Relaxed structures: W on AlSb(001)

The contact is strained to fit the semiconductor's face, in one or more orientations, and the learned potential PET-MAD chose the terminations. DFT then relaxed each cell, with the semiconductor's middle held.

A periodic cell with two interfaces (Al18Sb18W32), relaxed in r2SCAN:
68
Lattice="4.3701 4.3701 0 -4.3701 4.3701 0 -2.1763 -0.0091 38.4301" pbc="T T T"
Al -2.185 2.185 0.772
Al -2.185 6.555 0.772
Sb -2.185 4.37 2.318
Sb 2.185 4.37 2.318
Al -4.37 4.37 3.863
Al 0 4.37 3.863
Sb 0 2.185 5.408
Sb 0 6.555 5.408
Al -2.185 2.185 6.957
Al -2.184 6.555 6.958
Sb -2.439 4.371 8.47
Sb 2.444 4.371 8.469
Al 0.003 4.37 9.402
Sb 0.004 2.095 10.919
Sb 0.003 6.645 10.916
Al -2.225 4.372 11.246
Al 2.232 4.372 11.246
W 0.004 4.373 12.681
W -2.183 2.187 12.811
W -2.18 6.557 12.811
W -4.366 4.368 12.868
W 0.004 2.185 14.399
W -2.178 4.37 14.391
W 2.186 4.37 14.391
W 0.004 6.556 14.408
W -2.181 2.185 16.012
W -4.366 4.37 16.035
W 0.004 4.371 15.996
W -2.182 6.555 16.012
W 0.004 2.184 17.626
W -2.182 4.369 17.639
W 2.19 4.369 17.639
W 0.004 6.554 17.642
W 0.004 4.368 19.247
W -2.181 2.184 19.253
W -4.366 4.37 19.263
W -2.181 6.554 19.253
W 0.004 2.183 20.855
W -2.181 4.368 20.877
W 2.188 4.368 20.877
W 0.004 6.554 20.894
W -2.179 2.183 22.484
W -4.366 4.364 22.502
W 0.004 4.372 22.499
W -2.183 6.553 22.484
W 0.004 2.181 24.021
W -2.183 4.368 24.08
W 2.191 4.368 24.08
W 0.004 6.554 24.203
Al 0.004 4.326 25.639
Al -4.366 4.409 25.645
Sb -2.097 2.182 25.971
Sb -2.265 6.552 25.971
Al 0.004 6.551 27.497
Sb 0.005 4.104 28.417
Sb -4.365 4.626 28.42
Al -2.178 4.363 29.93
Al 2.19 4.363 29.93
Sb -2.189 2.178 31.479
Sb -2.165 6.548 31.479
Al 0.009 2.176 33.022
Al 0.009 6.546 33.022
Sb -4.361 4.361 34.567
Sb 0.009 4.361 34.567
Al -2.176 4.361 36.113
Al 2.194 4.361 36.113
Sb -2.176 2.176 37.658
Sb -2.176 6.546 37.658

A periodic cell with two interfaces (Al24Sb24W46), relaxed in r2SCAN:
94
Lattice="4.3701 4.3701 0 -8.7402 4.3701 0 -1.8739 2.5685 36.7829" pbc="T T T"
Al -2.185 2.185 0.772
Al -6.555 6.555 0.772
Al -2.185 6.555 0.772
Sb -6.555 4.37 2.318
Sb -2.185 4.37 2.318
Sb 2.185 4.37 2.318
Al -4.37 4.37 3.863
Al 0 4.37 3.863
Al -4.37 8.74 3.863
Sb 0 2.185 5.408
Sb -4.37 6.555 5.408
Sb 0 6.555 5.408
Al -2.206 2.13 6.945
Al -2.185 6.511 7.004
Al -6.514 6.641 7.007
Sb -2.938 4.279 8.415
Sb -5.844 4.369 8.39
Sb 1.742 4.428 8.479
Sb 0.387 2.322 10.899
Sb -0.629 5.739 10.938
Sb -4.038 6.983 10.894
Al 2.535 4.739 11.001
Al -2.976 3.878 11.113
Al -6.053 4.565 11.067
W 0.948 4.122 13.134
W -1.252 1.998 13.18
W -4.507 5.271 13.162
W -7.213 5.764 13.247
W 0.428 6.913 13.185
W -2.356 7.423 13.192
W -5.094 8.006 13.239
W -1.759 4.718 13.257
W -0.136 3.066 15.406
W -2.88 3.618 15.432
W -5.588 4.153 15.424
W 2.035 5.261 15.415
W -0.679 5.801 15.424
W -3.411 6.348 15.414
W -6.148 6.895 15.427
W -3.966 9.084 15.425
W -1.233 1.977 17.643
W 0.957 4.163 17.644
W 0.412 6.895 17.641
W -2.32 7.443 17.645
W -1.774 4.708 17.653
W -4.513 5.262 17.653
W -7.244 5.805 17.657
W -5.047 7.979 17.657
W -0.118 3.054 19.9
W -2.871 3.625 19.869
W -5.604 4.164 19.879
W 2.058 5.255 19.874
W -0.686 5.801 19.866
W -3.433 6.368 19.909
W -6.147 6.898 19.912
W -3.963 9.082 19.902
W -1.229 1.99 22.101
W 0.958 4.172 22.094
W -1.776 4.709 22.062
W -4.51 5.261 22.116
W 0.412 6.895 22.088
W -2.328 7.441 22.108
W -7.203 5.777 22.212
W -5.086 8.018 22.217
W -0.185 3.157 24.254
W -2.957 3.592 24.289
Al 2.074 5.238 24.339
W -0.635 5.86 24.262
W -3.356 6.264 24.281
Al -5.674 4.205 24.37
W -6.161 6.899 24.397
W -3.977 9.113 24.438
Al -1.585 4.547 26.251
Sb -8.357 6.508 26.72
Sb 0.348 6.916 26.722
Sb -4.117 7.334 26.669
Al -1.889 7.046 28.223
Al -1.848 2.425 28.299
Al -6.219 6.93 28.265
Sb -1.867 4.757 29.732
Sb -6.233 4.776 29.853
Sb -6.247 9.055 29.878
Al -4.059 4.754 31.375
Al 0.311 4.754 31.375
Al -4.059 9.124 31.375
Sb -8.429 6.939 32.92
Sb -4.059 6.939 32.92
Sb 0.311 6.939 32.92
Al -1.874 2.568 34.465
Al -6.244 6.939 34.465
Al -1.874 6.939 34.465
Sb -6.244 4.754 36.01
Sb -1.874 4.754 36.01
Sb -6.244 9.124 36.01

A periodic cell with two interfaces (Al39Sb33W60), relaxed in r2SCAN:
132
Lattice="8.7402 0 0 0 8.7402 0 -3.2366 4.2459 38.5553" pbc="T T T"
Al 2.185 2.185 0.772
Al 6.555 2.185 0.772
Al 2.185 6.555 0.772
Al 6.555 6.555 0.772
Sb 2.185 4.37 2.318
Sb 6.555 4.37 2.318
Sb 2.185 8.74 2.318
Sb 6.555 8.74 2.318
Al 0 4.37 3.863
Al 4.37 4.37 3.863
Al 0 8.74 3.863
Al 4.37 8.74 3.863
Sb 0 2.185 5.408
Sb 4.37 2.185 5.408
Sb 0 6.555 5.408
Sb 4.37 6.555 5.408
Al 6.548 2.213 6.923
Al 6.555 6.522 6.902
Al 2.192 2.226 7.004
Al 2.183 6.515 6.983
Sb 6.568 8.722 8.371
Sb 6.547 4.388 8.477
Sb 2.13 8.729 8.521
Sb 2.202 4.392 8.666
Al 4.427 8.765 9.922
Al -0.121 8.923 10.07
Al -0.109 4.22 10.151
Al 4.494 4.484 10.201
Sb -0.2 6.6 11.599
Sb 2.11 2.02 11.67
Sb 5.202 2.02 11.697
Al -0.676 2.14 11.716
Sb 4.702 6.817 11.75
Al 7.635 4.304 13.043
Al 4.663 4.341 13.103
Al 1.815 4.365 13.058
Al 1.937 8.467 13.065
Al 7.495 8.685 13.076
W 6.508 6.454 14.012
W 0.698 2.064 14.194
W 3.617 2.054 14.193
W 6.561 2.113 14.181
W 0.719 6.444 14.244
W 3.535 6.484 14.224
W 5.647 8.638 15.35
W 2.773 4.244 15.469
W -0.161 4.267 15.476
W 5.682 4.282 15.467
W -0.183 8.627 15.462
W 2.763 8.656 15.508
W -1.169 2.082 16.735
W 1.744 2.086 16.735
W 4.673 2.081 16.706
W -1.179 6.454 16.724
W 4.672 6.463 16.697
W 1.741 6.456 16.753
W 6.61 8.639 17.934
W 0.806 4.268 17.975
W 3.727 4.272 17.971
W 6.632 4.273 17.962
W 0.791 8.645 17.972
W 3.724 8.642 17.977
W -0.2 6.459 19.257
W 2.73 6.459 19.262
W 5.63 6.455 19.265
W -0.19 10.824 19.265
W 2.729 10.825 19.266
W 5.632 10.826 19.26
W -1.128 4.272 20.521
W 1.79 4.272 20.532
W 4.704 4.272 20.53
W -1.136 8.643 20.515
W 1.786 8.642 20.531
W 4.706 8.642 20.535
W 0.792 6.459 21.821
W 3.714 6.456 21.824
W 6.63 6.458 21.817
W 0.797 10.827 21.83
W 3.717 10.829 21.826
W 6.635 10.826 21.826
W -0.131 4.274 23.08
W 2.785 4.27 23.072
W 5.693 4.271 23.078
W -0.132 8.642 23.078
W 2.781 8.647 23.072
W 5.689 8.644 23.075
W -1.171 6.463 24.34
W 1.761 6.456 24.337
W 4.634 6.458 24.327
W -1.158 10.828 24.349
W 4.662 10.824 24.345
W 1.763 10.83 24.353
W 0.867 4.276 25.518
W 0.876 8.644 25.52
W -1.986 4.284 25.617
W 3.795 4.273 25.623
W -1.97 8.635 25.623
W 3.801 8.638 25.627
Al 5.59 6.464 26.696
Al 2.549 6.445 26.809
Al -0.244 6.451 26.779
Al -0.201 10.819 26.805
Al 2.486 10.815 26.867
Sb 5.49 10.831 26.99
Sb -1.005 4.29 28.431
Sb -1.029 8.574 28.438
Sb 3.309 4.317 28.477
Sb 3.317 8.548 28.478
Al 5.522 4.231 30.036
Al 1.147 4.272 30.038
Al 1.142 8.616 30.023
Al 5.516 8.614 30.053
Sb 1.13 6.446 31.598
Sb 5.512 6.42 31.595
Sb 1.13 10.809 31.576
Sb 5.503 10.798 31.603
Al -1.051 6.431 33.147
Al 3.319 6.431 33.147
Al -1.051 10.801 33.147
Al 3.319 10.801 33.147
Sb -1.051 4.246 34.693
Sb 3.319 4.246 34.693
Sb -1.051 8.616 34.693
Sb 3.319 8.616 34.693
Al 1.134 4.246 36.238
Al 5.504 4.246 36.238
Al 1.134 8.616 36.238
Al 5.504 8.616 36.238
Sb 1.134 6.431 37.783
Sb 5.504 6.431 37.783
Sb 1.134 10.801 37.783
Sb 5.504 10.801 37.783
